Relaxed structures: amorphous SiO2/HfO2 with an oxide layer of 75% Ho and 25% Y

Each slab has the added oxide between SiO2 below and HfO2 above. Learned potentials melted, quenched and relaxed it. DFT then relaxed only its middle, for up to 12 steps.

A slab (Hf24Ho6O108Si24Y2), relaxed in r2SCAN:
164
Lattice="10.5 0 0 0 10.5 0 0 0 29" pbc="T T F"
O 4.816 9.271 5.098
O 5.303 1.534 5.225
O 2.946 6.941 5.322
O 7.318 10.379 5.309
O 1.127 8.597 5.412
O 5.71 4.229 5.526
Si 5.718 0.02 5.672
O 1.994 0.681 5.742
O 5.503 6.865 5.806
Si 4.252 7.87 5.814
O 0.053 6.23 5.889
O 7.854 5.862 6.024
Si 1.434 7.113 6.007
O 9.991 10.393 6.016
Si 5.011 2.874 6.107
O 3.381 3.003 6.072
O 0.699 2.908 6.182
Si 1.025 9.971 6.241
Si 8.499 0.38 6.322
O 8.59 2.023 6.299
Si 6.28 5.552 6.313
Si 2.096 2.129 6.498
Si 9.253 5.872 6.856
Si 9.8 2.844 7.029
O 5.594 0.103 7.295
O 3.852 8.416 7.281
O 9.397 4.352 7.395
O 1.685 7.072 7.627
O 5.571 2.79 7.651
O 1.512 9.627 7.771
O 8.112 10.235 7.765
O 6.005 5.307 7.914
O 2.183 1.842 8.102
O 9.069 6.907 8.12
Si 2.499 8.381 8.163
O 10.091 1.973 8.366
Si 6.66 10.375 8.477
Si 5.738 3.947 8.79
O 6.486 8.901 9.075
Si 1.009 2.072 9.195
O 1.007 3.7 9.384
O 4.231 4.158 9.437
O 6.654 0.964 9.682
Si 9.007 6.871 9.739
O 2.906 8.245 9.717
O 6.874 3.586 9.859
O 9.635 5.466 10.271
O 7.425 6.857 10.341
O 9.738 8.15 10.429
Si 0.506 4.662 10.541
O 1.268 1.378 10.592
Si 3.341 4.846 10.6
O 1.832 5.595 10.628
Si 6.67 8.348 10.557
Si 7.057 2.162 10.706
O 4.187 6.162 11.018
Si 3.729 7.727 11.018
O 8.665 2.11 11.083
O 5.19 8.394 11.129
O 7.658 9.132 11.574
O 3.177 3.836 11.83
O 0.188 3.74 11.89
O 6.197 2.334 12.018
Si 9.123 8.469 11.954
Si 9.43 2.766 12.342
O 2.977 8.072 12.394
Ho 2.196 1.951 12.472
O 8.98 7.039 12.635
O 3.959 0.771 12.66
Ho 7.489 5.502 12.757
O 9.861 9.552 12.909
O 10.161 1.661 13.332
O 8.413 3.584 13.268
Hf 3.583 9.566 13.595
O 1.664 0.066 13.711
O 5.48 5.492 13.688
O 5.561 8.964 13.655
Y 3.271 5.043 13.785
Si 0.065 0.112 13.891
Y 5.264 2.064 13.902
O 3.344 3.029 14.261
O 1.253 6.014 14.682
O 7.104 0.666 14.752
O 7.982 6.117 14.786
Si 6.133 9.86 14.869
O 4.674 0.17 15.22
O 3.119 8.631 15.404
O 10.129 0.156 15.455
Ho 8.645 2.444 15.467
O 10.014 4.014 15.51
Hf 9.741 5.87 15.604
Ho 6.019 6.376 15.576
O 3.733 5.724 15.991
O 6.534 8.721 15.983
O 6.859 3.853 16.051
Hf 2.073 7.107 16.094
O 0.097 7.812 16.237
Ho 3.699 9.964 17.171
Hf 0.189 9.575 17.286
O 8.711 5.783 17.522
O 1.708 0.486 17.573
O 5.484 0.743 17.698
O 8.779 2.729 17.651
O 1.811 5.866 17.738
O 5.687 5.879 17.723
Hf 3.659 4.821 17.89
O 2.117 8.459 17.869
Ho 6.936 9.655 17.907
O 8.982 10.454 17.901
Hf 7.212 4.21 17.959
O 5.142 3.508 18.327
O 4.91 8.607 18.414
O 2.488 3.321 18.558
O 10.361 8.214 18.958
Hf 8.767 1.527 19.242
Hf 1.941 1.613 19.234
O 7.385 8.068 19.228
Hf 5.487 1.811 19.328
Hf 8.938 6.779 19.282
Hf 1.618 7.074 19.294
Hf 5.615 7.057 19.342
O 7.226 2.897 19.553
O 3.656 6.024 19.626
O 3.655 0.73 19.743
O 7.096 0.428 19.805
O 0.136 0.915 19.815
O 7.219 5.611 19.815
O 0.147 5.786 19.872
O 1.903 1.736 21.446
O 5.399 1.732 21.447
O 8.904 1.731 21.452
O 1.905 6.986 21.453
O 5.401 6.982 21.456
O 8.9 6.981 21.456
O 1.898 4.459 21.648
O 5.399 4.458 21.648
O 8.904 4.455 21.647
O 5.402 9.705 21.646
O 8.901 9.706 21.643
O 1.899 9.71 21.651
Hf 0.15 0.322 21.933
Hf 3.652 0.32 21.934
Hf 7.15 0.321 21.933
Hf 0.151 5.57 21.941
Hf 3.65 5.572 21.941
Hf 7.153 5.572 21.938
Hf 1.9 2.983 23.033
Hf 5.399 2.984 23.031
Hf 8.901 2.985 23.034
Hf 1.9 8.236 23.038
Hf 5.402 8.233 23.038
Hf 8.901 8.238 23.035
O 0.158 1.689 23.406
O 3.652 1.689 23.405
O 7.144 1.693 23.403
O 0.157 6.942 23.41
O 3.651 6.939 23.415
O 7.153 6.941 23.411
O 0.149 4.13 23.466
O 3.647 4.13 23.462
O 7.152 4.132 23.458
O 0.146 9.383 23.46
O 3.652 9.379 23.459
O 7.152 9.383 23.459

A slab (Hf24Ho6O108Si24Y2), relaxed in r2SCAN:
164
Lattice="10.5 0 0 0 10.5 0 0 0 29" pbc="T T F"
O 3.835 1.949 5.202
O 5.42 7.312 5.201
O 4.566 9.791 5.284
O 4.214 4.76 5.449
O 7.179 9.641 5.362
O 2.009 0.063 5.635
O 2.869 7.014 5.74
O 0.617 8.298 5.692
O 9.753 10.49 5.694
Si 3.579 0.453 5.845
O 0.619 5.64 5.828
Si 5.799 8.831 5.767
Si 4.319 6.324 5.944
Si 3.627 3.347 6.048
O 7.817 1.751 6.051
Si 8.202 0.136 6.174
O 2.006 3.444 6.226
Si 0.658 9.84 6.19
O 9.778 3.491 6.336
Si 1.352 7.005 6.288
Si 0.667 4.243 6.658
Si 8.435 2.931 7.036
O 3.978 0.544 7.423
O 4.425 3.103 7.444
O 5.976 8.555 7.36
O 4.625 6.351 7.547
O 7.401 4.099 7.559
O 0.725 9.852 7.799
O 8.092 10.269 7.769
O 1.272 7.04 7.922
Si 4.677 1.736 8.282
O 0.771 4.534 8.257
O 8.822 2.155 8.403
Si 5.634 7.336 8.373
O 6.238 1.427 8.606
O 9.343 6.042 8.714
Si 7.788 0.97 8.817
Si 7.934 5.197 8.789
O 6.863 6.361 8.823
Si 0.275 6.692 9.152
O 2.481 8.957 9.291
Ho 2.454 3.951 9.442
Si 0.948 9.476 9.358
O 3.95 1.963 9.745
O 4.879 7.772 9.682
O 10.485 8.221 9.757
O 7.901 4.475 10.224
O 1.304 6.024 10.249
O 7.802 0.383 10.316
Si 3.672 8.612 10.287
O 0.849 0.241 10.407
O 3.627 5.203 10.641
O 4.344 9.997 10.614
O 1.393 2.912 10.887
Si 4.201 0.989 11.135
Si 2.578 6.203 11.295
Si 1.251 1.414 11.518
O 3.05 7.761 11.52
Si 7 0.078 11.732
Si 8.339 4.897 11.746
O 5.674 1.128 11.766
O 9.902 5.077 11.947
O 6.735 8.931 11.9
O 2.842 1.132 11.988
O 7.555 6.319 12.271
O 7.759 3.781 12.75
O 2.091 5.777 12.75
O 0.292 1.702 12.783
Si 7.386 7.843 12.94
O 7.868 0.446 12.972
Ho 0.789 3.975 13.093
O 8.826 8.349 13.489
Ho 8.693 1.995 14.022
O 6.557 7.479 14.294
Y 7.001 5.071 14.415
Ho 1.81 7.114 14.425
O 9.851 3.692 14.692
O 4.942 5.536 14.893
O 10.252 6.69 14.886
Si 9.613 8.212 14.902
O 0.511 9.059 14.85
O 4.436 9.177 14.99
O 6.931 2.94 15.077
O 1.625 4.823 15.104
O 4.242 2.264 15.412
O 2.194 0.476 15.715
Hf 5.096 7.46 15.779
O 9.209 0.769 15.853
Si 5.754 2.401 15.999
O 3.139 6.945 16.025
Ho 3.533 4.453 16.076
Hf 10.174 4.989 16.125
O 8.258 5.634 16.097
Hf 4.008 0.115 16.251
O 8.85 8.59 16.278
O 6.073 0.813 16.363
Hf 0.529 10.484 16.488
Hf 7.842 0.04 17.189
O 5.508 3.312 17.322
O 0.888 6.094 17.448
O 5.662 6.316 17.44
O 1.23 8.914 17.639
O 4.06 8.866 17.571
O 6.676 8.891 17.572
O 0.922 1.769 17.74
Y 7.793 6.981 17.76
Hf 2.661 7.281 18.025
O 9.599 4.271 18.089
O 3.255 5.286 18.069
O 3.925 1.047 18.224
O 7.69 1.736 18.282
O 9.513 10.347 18.42
Ho 9.682 2.2 19.046
Hf 5.669 2.112 19.099
Hf 2.393 1.948 19.161
Hf 4.936 5.294 19.217
Hf 0.207 5.495 19.222
O 9.452 7.22 19.15
Hf 5.388 8.747 19.216
Hf 0.098 8.903 19.304
O 3.951 3.304 19.492
O 4.026 7.196 19.538
O 6.175 0.129 19.71
O 1.131 3.635 19.742
O 1.4 7.238 19.741
O 6.59 7.197 19.735
O 1.419 0.21 19.814
O 6.486 3.863 19.765
O 0.015 1.944 21.379
O 5.261 1.96 21.378
O 0.019 5.447 21.381
O 5.264 5.45 21.378
O 5.262 8.947 21.371
O 0.012 8.953 21.374
O 2.539 1.954 21.578
O 7.789 1.953 21.573
O 7.794 5.448 21.567
O 2.542 5.451 21.574
O 7.786 8.949 21.577
O 2.539 8.952 21.566
Hf 1.424 0.201 21.86
Hf 6.677 0.202 21.86
Hf 1.426 3.702 21.865
Hf 6.673 3.702 21.863
Hf 1.427 7.202 21.858
Hf 6.675 7.197 21.859
Hf 9.26 1.949 22.961
Hf 4.01 1.953 22.964
Hf 9.259 5.447 22.961
Hf 4.012 5.452 22.963
Hf 9.262 8.948 22.959
Hf 4.01 8.951 22.954
O 0.053 0.197 23.333
O 5.303 0.203 23.326
O 0.053 3.697 23.335
O 5.304 3.704 23.338
O 0.054 7.204 23.327
O 5.304 7.202 23.33
O 2.863 0.2 23.385
O 8.114 0.202 23.387
O 2.863 3.705 23.395
O 8.112 3.702 23.389
O 2.863 7.205 23.384
O 8.113 7.194 23.387

A slab (Hf24Ho6O108Si24Y2), relaxed in r2SCAN:
164
Lattice="10.5 0 0 0 10.5 0 0 0 29" pbc="T T F"
O 3.696 0.195 5.152
O 1.957 2.213 5.189
O 0.95 10.071 5.238
O 6.264 9.827 5.352
O 7.103 7.134 5.525
O 8.821 9.131 5.535
Si 2.177 0.62 5.612
O 6.562 4.452 5.62
O 9.173 5.46 5.615
O 1.336 4.87 5.706
O 0.394 7.495 5.867
Si 5.102 0.3 6.008
O 3.919 3.954 5.964
Si 7.304 8.705 5.98
Si 10.387 9.056 6.023
O 5.554 1.892 6.128
Si 2.313 3.588 6.056
Si 7.601 5.665 6.062
Si 0.138 5.901 6.216
Si 5.445 3.518 6.422
O 2.238 0.575 7.22
O 4.855 10.169 7.492
O 2.057 3.175 7.603
O 6.982 8.707 7.593
O 10.259 9.547 7.565
O 7.612 5.646 7.684
O 0.058 5.784 7.831
O 5.776 3.847 8.012
Si 1.889 1.726 8.288
O 4.657 7.613 8.397
Si 5.565 8.991 8.358
O 0.335 1.472 8.684
Si 6.919 4.729 8.816
O 2.024 7.084 8.888
Si 10.296 10.442 8.894
Si 0.899 5.946 9.212
O 3.011 1.532 9.386
O 7.969 3.666 9.427
Si 3.499 7.336 9.496
O 8.896 10.296 9.724
O 1.713 4.662 9.88
O 5.847 9.424 9.908
O 6.444 5.711 10.032
O 0.937 9.89 9.957
O 3.896 5.977 10.305
O 10.378 6.362 10.384
O 3.462 8.664 10.439
Si 3.341 1.697 10.932
Si 2.983 4.782 10.922
Si 8.148 3.307 11.002
Si 4.717 9.509 11.097
O 8.042 1.738 11.159
O 3.626 3.276 11.155
Si 8.575 0.234 11.273
O 4.473 0.621 11.31
O 9.575 3.987 11.46
Si 1.094 10.357 11.491
O 1.988 1.228 11.739
Si 6.79 5.648 11.654
Si 9.727 5.642 11.69
O 8.267 6.312 11.832
O 6.97 4.026 11.854
O 10.114 0.4 11.964
O 2.646 5.251 12.409
O 1.563 9.142 12.431
O 4.921 8.826 12.521
O 7.842 9.966 12.463
O 5.878 6.28 12.795
O 0.084 5.732 13.025
Ho 1.3 3.794 13.515
Y 3.756 6.91 13.567
O 7.717 2.219 13.953
Si 1.089 8.946 14.024
O 9.991 8.609 14.139
Ho 6.394 9.108 14.133
Ho 9.487 0.495 14.168
O 10.138 2.675 14.32
O 1.184 10.484 14.581
Si 8.681 3.268 14.738
O 8.455 4.867 14.678
O 1.984 7.745 14.742
O 2.686 2.65 14.848
O 4.354 5.25 14.827
O 5.056 0.151 14.855
Ho 10.059 6.455 15.041
O 1.419 5 15.234
Ho 6.445 5.831 15.294
O 5.16 7.704 15.278
O 7.909 10.3 15.43
Y 3.052 0.545 15.57
Ho 6.454 1.597 15.628
O 8.027 7.46 15.587
Hf 3.121 4.246 15.976
O 8.326 2.853 16.268
O 5.085 3.167 16.323
Hf 8.451 8.956 16.846
O 10.447 6.252 17.345
O 10.444 8.836 17.259
O 3.035 9.022 17.301
O 6.115 6.212 17.401
O 6.466 9.135 17.371
O 9.88 0.806 17.503
O 3.181 6.39 17.485
Hf 4.835 7.904 17.535
O 3.399 1.113 17.597
O 6.555 1.426 17.846
Hf 1.479 7.669 17.829
O 3.013 3.76 17.975
Hf 4.745 2.532 18.206
Hf 8.941 2.451 18.161
O 8.059 4.257 18.635
O 10.498 3.522 18.661
O 8.396 9.339 18.931
Hf 9.971 5.334 19.072
Hf 3.325 5.293 19.217
Hf 6.664 5.505 19.203
O 4.836 9.225 19.196
Hf 3.07 10.343 19.165
Hf 6.592 10.347 19.156
Hf 10.289 10.257 19.152
O 5.11 4.114 19.373
O 1.449 8.969 19.367
O 1.417 6.266 19.536
O 4.825 6.649 19.596
O 1.387 1.014 19.672
O 4.816 1.186 19.744
O 8.434 1.272 19.721
O 8.363 6.544 19.689
O 3.123 0.037 21.317
O 6.628 0.037 21.317
O 10.126 0.037 21.318
O 3.131 5.288 21.317
O 6.632 5.287 21.313
O 10.128 5.286 21.316
O 3.132 2.565 21.517
O 6.633 2.566 21.514
O 10.131 2.565 21.515
O 3.131 7.816 21.511
O 6.629 7.815 21.508
O 10.131 7.815 21.511
Hf 1.38 1.453 21.802
Hf 4.883 1.455 21.801
Hf 8.381 1.452 21.803
Hf 1.381 6.704 21.798
Hf 4.88 6.703 21.797
Hf 8.38 6.703 21.796
Hf 3.132 4.039 22.903
Hf 6.633 4.042 22.901
Hf 10.131 4.039 22.903
Hf 3.129 9.29 22.901
Hf 6.629 9.288 22.9
Hf 10.129 9.289 22.901
O 1.378 0.085 23.275
O 4.877 0.086 23.273
O 8.379 0.086 23.278
O 1.38 2.893 23.331
O 4.884 2.895 23.328
O 8.382 2.896 23.328
O 1.381 5.334 23.271
O 4.883 5.335 23.27
O 8.38 5.338 23.274
O 1.379 8.144 23.323
O 4.88 8.143 23.324
O 8.378 8.145 23.32

A slab (Hf24Ho6O108Si24Y2), relaxed in r2SCAN:
164
Lattice="10.5 0 0 0 10.5 0 0 0 29" pbc="T T F"
O 8.274 3.358 5.086
O 6.327 1.685 5.167
O 5.627 4.313 5.401
O 10.084 5.055 5.495
O 4.597 10.316 5.527
O 1.891 0.118 5.626
Si 6.782 3.162 5.658
O 0.167 2.249 5.8
Si 9.652 3.538 5.942
O 1.067 7.062 5.948
O 9.786 10.264 5.927
O 9.02 7.674 5.967
O 7.184 9.766 6.029
Si 5.993 0.391 6.095
O 3.303 5.57 6.242
O 3.271 8.268 6.167
Si 3.222 9.884 6.247
Si 0.534 0.724 6.33
Si 10.114 6.482 6.305
Si 8.67 9.215 6.458
Si 4.653 4.762 6.667
Si 2.508 6.942 6.659
O 6.888 3.154 7.286
O 4.352 3.371 7.503
O 9.363 3.619 7.525
O 5.704 0.952 7.619
O 5.41 5.811 7.633
O 3.261 10.345 7.799
O 9.987 6.098 7.897
O 0.81 0.624 7.959
Si 5.638 2.513 8.092
O 8.748 9.251 8.079
O 2.224 7.022 8.252
Si 9.175 4.836 8.564
O 6.569 7.898 8.577
Si 2.168 0.381 8.849
O 7.698 5.417 8.828
Si 6.348 6.304 8.833
Si 7.757 8.851 9.293
O 5.776 2.237 9.681
Si 2.12 7.871 9.664
O 1.789 9.494 9.654
O 2.413 1.61 9.843
O 9.748 4.302 9.96
O 7.204 10.323 9.951
O 5.655 5.943 10.243
O 3.627 7.877 10.345
Si 5.933 0.772 10.42
O 8.554 8.077 10.412
O 4.585 10.365 10.404
O 1.035 7.154 10.564
Si 4.335 8.984 11.252
Si 2.299 2.176 11.367
O 1.119 3.266 11.446
Si 10.106 3.785 11.439
Si 5.863 5.611 11.783
O 5.804 8.525 11.761
O 3.668 2.766 11.88
Y 9.948 7.241 11.868
O 6.252 1.142 11.978
O 9.102 2.642 12.052
O 6.279 4.091 12.123
O 1.872 0.957 12.414
O 9.799 5.047 12.434
O 7.215 6.43 12.441
Y 8.287 0.617 12.524
O 3.454 9.335 12.581
O 4.634 6.1 12.687
Si 6.846 8.014 12.894
O 8.191 8.88 12.95
Ho 5.111 2.651 13.331
Si 2.807 0.069 13.394
Ho 8.006 4.237 13.448
O 0.883 7.593 13.508
O 3.932 0.891 14.228
O 7.255 2.118 14.202
O 6.106 7.908 14.342
O 9.031 0.352 14.639
O 1.838 9.888 14.559
Hf 4.611 6.224 14.66
Si 1.633 8.221 14.726
O 3.35 4.643 14.776
O 6.125 4.845 14.883
O 3.049 7.598 15.309
Si 7.789 1.119 15.393
O 8.47 4.163 15.523
O 6.547 0.152 15.778
O 0.796 2.306 16.026
O 0.602 8.299 16.023
Hf 2.235 3.766 16.088
Ho 0.075 0.071 16.283
O 0.525 5.005 16.344
O 8.375 6.755 16.263
Ho 4.404 0.411 16.434
Ho 6.998 8.492 16.371
O 3.714 2.425 16.584
O 5.411 6.717 16.572
O 8.549 1.715 16.706
Hf 9.686 3.38 16.741
Hf 6.997 5.281 16.729
Hf 10.292 6.795 17.053
O 8.883 9.345 17.252
O 2.692 9.919 17.549
Ho 3.562 7.819 17.627
O 5.379 9.193 17.761
O 2.646 4.341 17.942
O 5.681 4.262 18.024
O 8.85 4.662 17.99
O 1.605 6.832 18.194
O 0.144 0.395 18.432
O 5.336 1.28 18.481
Hf 4.099 2.899 18.543
O 7.084 6.501 18.745
O 9.587 7.358 18.909
Hf 9.334 9.428 19.187
O 2.651 1.829 19.334
Hf 1.987 0.021 19.41
O 3.982 6.659 19.402
Hf 5.594 10.159 19.525
Hf 2.207 5.495 19.568
Hf 5.653 5.507 19.659
Hf 8.896 5.606 19.733
O 0.325 4.772 19.992
O 7.449 9.522 20.012
O 3.799 9.527 20.076
O 3.936 4.199 20.151
O 7.351 4.398 20.246
O 0.558 9.228 20.203
O 2.135 0.231 21.774
O 5.636 0.235 21.776
O 9.126 0.235 21.775
O 2.135 5.482 21.779
O 5.636 5.486 21.78
O 9.127 5.487 21.781
O 2.138 2.956 21.97
O 5.64 2.958 21.975
O 9.137 2.959 21.973
O 2.137 8.205 21.972
O 5.637 8.207 21.976
O 9.136 8.208 21.974
Hf 0.388 4.071 22.262
Hf 3.888 4.071 22.261
Hf 7.387 4.076 22.264
Hf 0.388 9.319 22.257
Hf 3.889 9.32 22.259
Hf 7.387 9.325 22.261
Hf 2.138 1.484 23.357
Hf 5.638 1.485 23.361
Hf 9.136 1.486 23.36
Hf 2.138 6.734 23.362
Hf 5.638 6.735 23.365
Hf 9.136 6.737 23.365
O 0.385 0.19 23.727
O 3.887 0.19 23.73
O 7.386 0.191 23.737
O 0.386 5.441 23.733
O 3.887 5.44 23.735
O 7.385 5.442 23.743
O 0.389 2.631 23.786
O 3.887 2.631 23.787
O 7.389 2.633 23.788
O 0.388 7.882 23.787
O 3.887 7.882 23.789
O 7.389 7.884 23.79

A slab (Hf24Ho6O108Si24Y2), relaxed in r2SCAN:
164
Lattice="10.5 0 0 0 10.5 0 0 0 30" pbc="T T F"
O 10.432 10.447 5.462
O 2.629 0.649 5.563
O 0.204 5.222 5.56
O 7.85 9.579 5.585
O 0.784 2.546 5.74
O 2.8 4.302 5.68
O 5.471 4.987 5.792
O 8.093 5.905 5.751
O 6.049 7.687 5.944
O 9.876 7.841 5.914
Si 1.084 0.961 6.044
O 5.212 10.276 5.959
Si 1.238 4.073 6.141
Si 9.383 9.387 6.155
O 4.524 2.376 6.275
Si 6.55 6.152 6.258
Si 9.622 6.257 6.261
Si 6.425 9.243 6.343
Si 4.026 0.804 6.431
Si 4.257 4.004 6.375
O 1.032 0.646 7.631
O 1.184 4.244 7.753
O 9.28 9.691 7.76
O 4.113 4.438 7.932
O 6.723 6.075 7.853
O 9.85 6.064 7.879
O 6.734 9.429 7.945
O 3.598 0.367 7.965
Si 8.024 10.09 8.709
Si 2.177 0.593 8.754
O 7.815 1.216 8.799
Si 0.467 5.274 8.773
O 5.628 2.714 9.079
Si 4.707 4.001 9.361
Si 6.199 6.484 9.409
O 1.875 5.853 9.463
O 1.953 9.722 9.502
O 2.002 1.862 9.714
O 4.969 7.55 9.724
Si 6.906 2.072 9.851
O 5.639 5.107 10.012
O 10.301 5.06 10.25
O 8.44 9.599 10.194
O 7.371 6.928 10.448
O 0.528 7.62 10.395
O 7.8 3.211 10.539
O 3.635 3.673 10.538
Si 1.443 8.878 10.739
Si 0.982 6.111 10.834
O 6.293 1.09 11.005
Si 2.764 2.424 10.997
Si 4.407 7.95 11.238
O 2.819 8.329 11.382
O 3.674 1.185 11.619
O 5.136 9.368 11.628
Si 9.252 9.449 11.59
O 0.373 9.803 11.573
Si 5.153 0.44 11.925
Si 7.947 6.75 11.959
O 9.229 7.825 12.018
Si 8.242 3.613 12.062
O 1.8 2.821 12.23
O 8.407 5.223 12.192
O 9.671 2.814 12.277
O 1.455 5.897 12.309
O 4.722 6.841 12.354
O 8.611 10.225 12.819
O 7.255 3.002 13.146
Si 0.44 2.767 13.239
O 7.304 7.299 13.338
O 5.285 0.699 13.515
Ho 3.154 5.682 13.595
Y 3.058 1.542 13.931
O 3.92 3.589 13.904
O 0.835 1.389 14.018
Ho 7.545 1.15 14.129
O 0.437 3.938 14.319
O 3.333 7.804 14.316
Ho 9.483 8.002 14.336
Ho 5.541 7.65 14.489
O 5.109 5.683 15.158
O 0.962 8.791 15.203
O 3.187 10.181 15.343
O 9.289 6.278 15.493
Si 2.578 8.636 15.476
O 8.721 9.524 15.515
O 8.947 1.86 15.62
Hf 4.913 3.783 15.601
O 2.167 5.532 15.611
O 6.164 2.154 15.749
O 5.974 9.44 15.778
Y 10.494 0.332 15.86
O 3.536 2.186 15.98
Hf 0.18 5.015 15.995
Hf 4.934 0.528 16.277
O 3.022 7.892 16.89
Ho 7.647 9.291 17.389
O 1.224 1.126 17.508
Ho 8.065 2.337 17.473
O 3.972 4.195 17.47
O 9.297 4.363 17.469
Hf 2.633 6.006 17.539
O 0.685 6.588 17.468
O 1.385 3.996 17.63
O 6.507 7.313 17.608
O 9.264 0.215 17.931
O 3.796 0.582 17.922
O 6.397 0.697 17.897
Hf 2.809 2.406 17.948
O 6.695 4.137 17.923
Hf 7.993 5.92 18.172
O 8.946 7.775 18.32
O 4.149 6.11 19.05
Hf 0.203 0.714 19.181
Hf 0.087 4.079 19.248
Hf 5.217 4.375 19.237
Hf 0.151 7.397 19.233
O 9.467 2.406 19.3
Hf 5.37 7.674 19.28
O 4.43 2.489 19.435
Hf 5.11 0.429 19.45
O 4.183 9.205 19.55
O 1.601 2.342 19.712
O 9.395 5.703 19.682
O 1.545 5.815 19.662
O 0.911 9.283 19.695
O 6.735 9.384 19.735
O 6.756 5.916 19.817
O 5.498 4.282 21.32
O 5.557 7.561 21.302
O 0.294 0.598 21.408
O 0.356 4.061 21.368
O 0.294 7.49 21.426
O 5.62 0.63 21.523
O 2.885 4.134 21.525
O 2.808 7.596 21.466
O 2.825 0.478 21.611
Hf 1.985 2.342 21.753
O 8.08 3.834 21.815
Hf 1.778 5.796 21.771
Hf 1.696 9.292 21.835
Hf 6.811 9.291 21.759
Hf 7.021 5.661 21.942
O 8.056 7.686 21.986
O 8.13 0.202 22.411
Hf 6.932 2.139 22.901
Hf 4.295 7.569 22.88
Hf 9.659 4.02 22.999
Hf 4.414 4.27 23.034
Hf 9.717 7.362 23.037
Hf 4.347 0.383 23.132
Hf 9.892 0.683 23.132
O 3.571 2.347 23.203
O 0.655 2.346 23.278
O 0.465 5.772 23.34
O 5.643 6.099 23.316
O 5.59 9.106 23.328
O 3.151 5.887 23.369
O 3.04 9.229 23.441
O 8.525 5.712 23.459
O 0.063 9.257 23.485
O 8.742 2.292 23.84
O 6.103 3.625 23.82
O 5.872 1.073 24.14

A slab (Hf24Ho6O108Si24Y2), relaxed in r2SCAN:
164
Lattice="10.5 0 0 0 10.5 0 0 0 29" pbc="T T F"
O 8.019 7.15 5.087
O 6.321 9.27 5.193
O 5.318 6.712 5.339
O 8.17 0.663 5.543
O 4.869 4.063 5.48
O 5.598 1.404 5.715
O 0.346 6.641 5.735
Si 6.573 7.713 5.665
O 3.066 2.214 5.893
Si 6.651 0.181 5.979
O 2.818 5.676 5.986
O 0.367 1.914 6.131
Si 4.449 5.534 6.08
Si 9.285 6.987 6.126
Si 4.62 2.615 6.212
O 8.524 3.012 6.312
Si 9.27 1.555 6.408
O 1.88 10.378 6.458
Si 1.857 1.486 6.69
Si 1.638 6.504 6.736
O 9.398 8.479 6.778
O 8.886 5.684 7.008
O 2.342 7.92 7.056
O 6.735 7.722 7.285
Si 8.494 4.187 7.424
O 6.513 10.289 7.578
O 9.37 0.597 7.731
O 4.791 5.529 7.675
Si 1.972 9.331 7.691
O 4.869 2.918 7.814
Si 9.541 9.507 8.034
O 7.057 4.287 8.125
O 1.124 5.967 8.203
O 2.27 1.735 8.278
Si 6.81 8.898 8.395
O 9.59 3.572 8.452
Si 5.484 4.293 8.469
O 0.569 9.319 8.527
O 3.149 9.835 8.683
O 8.343 9.028 9.029
Si 2.693 0.721 9.505
O 5.82 8.526 9.573
Si 1.412 6.107 9.756
O 5.358 4.288 10.042
Si 9.651 3.973 10.077
O 2.879 5.625 10.147
O 0.237 5.201 10.431
O 1.141 7.57 10.408
O 3.936 0.756 10.534
O 1.352 0.853 10.468
O 8.355 4.718 10.654
O 10.166 2.781 11.094
Si 5.904 8.062 11.122
O 5.031 6.685 11.304
Si 3.601 5.985 11.553
O 7.377 7.655 11.577
Si 0.943 1.846 11.686
Ho 9.285 6.78 11.666
Ho 6.442 4.64 11.827
Si 1.613 8.109 11.946
O 5.194 9.249 11.925
O 2.54 9.432 11.916
Si 3.951 10.312 11.891
O 2.274 2.709 12.037
O 3.889 4.646 12.379
O 2.608 6.905 12.431
O 0.199 8.097 12.674
O 7.054 2.923 12.902
O 4.159 0.753 13.115
O 0.32 1.292 13.073
Si 2.966 3.577 13.235
O 8.417 5.563 13.205
Y 9.06 2.632 13.676
O 5.867 5.681 13.943
O 1.69 4.182 14.045
Y 5.869 1.528 14.138
O 4.076 3.121 14.323
Si 7.373 6.067 14.347
O 8.191 0.935 14.423
O 7.721 7.457 15.035
O 5.836 10 15.182
Ho 0.818 0.55 15.3
Ho 7.988 9.573 15.434
O 7.526 4.879 15.545
O 2.862 0.499 15.565
O 0.033 2.631 15.787
Ho 5.054 4.431 15.768
O 10.151 9.309 15.855
Hf 1.253 4.406 15.98
O 10.074 5.572 15.96
O 3.095 8.085 15.972
O 6.168 2.568 16.121
Hf 4.175 9.774 16.163
O 3.06 5.24 16.317
Si 8.695 5.063 16.613
Ho 10.059 7.787 17.317
O 8.758 3.769 17.544
Hf 3.248 6.979 17.52
O 7.972 8.844 17.594
O 4.904 0.467 17.744
O 0.927 0.73 17.653
O 5.225 5.926 17.678
O 8.29 6.18 17.756
O 4.923 8.416 17.814
O 8.271 1.129 17.895
O 1.249 3.657 17.885
O 1.279 6.449 17.865
Hf 6.197 2.039 18.029
Hf 10.125 2.212 18.089
O 4.557 3.28 18.17
Hf 6.622 7.484 18.303
O 2.753 8.806 18.855
O 10.133 9.002 19.09
Hf 8.314 10.121 19.297
Hf 1.336 10.181 19.321
O 6.773 3.569 19.366
Hf 5.007 4.728 19.354
Hf 1.15 5.033 19.363
Hf 4.676 9.89 19.406
Hf 8.429 4.739 19.474
O 10.055 3.568 19.695
O 3.141 5.717 19.669
O 6.585 8.818 19.743
O 6.455 0.817 19.812
O 10.035 0.927 19.847
O 3.093 0.679 19.911
O 6.65 6.094 19.86
O 10.006 6.119 19.861
O 1.316 4.897 21.504
O 4.812 4.898 21.507
O 8.321 4.901 21.506
O 1.312 10.148 21.499
O 4.822 10.149 21.5
O 8.316 10.15 21.499
O 1.32 2.176 21.687
O 4.815 2.177 21.693
O 8.318 2.176 21.693
O 1.317 7.422 21.697
O 4.816 7.424 21.695
O 8.315 7.425 21.695
Hf 3.066 1.059 21.978
Hf 6.566 1.059 21.981
Hf 10.068 1.057 21.98
Hf 3.066 6.305 21.989
Hf 6.565 6.309 21.986
Hf 10.066 6.306 21.989
Hf 1.319 3.641 23.085
Hf 4.816 3.641 23.088
Hf 8.319 3.641 23.086
Hf 1.316 8.892 23.084
Hf 4.817 8.893 23.084
Hf 8.316 8.896 23.084
O 3.064 10.182 23.446
O 3.066 2.489 23.513
O 6.566 2.495 23.509
O 10.07 2.492 23.506
O 3.062 4.932 23.463
O 6.567 4.935 23.457
O 10.071 4.934 23.464
O 3.069 7.742 23.515
O 6.565 7.745 23.513
O 10.065 7.744 23.512
O 6.568 10.188 23.456
O 10.066 10.186 23.454
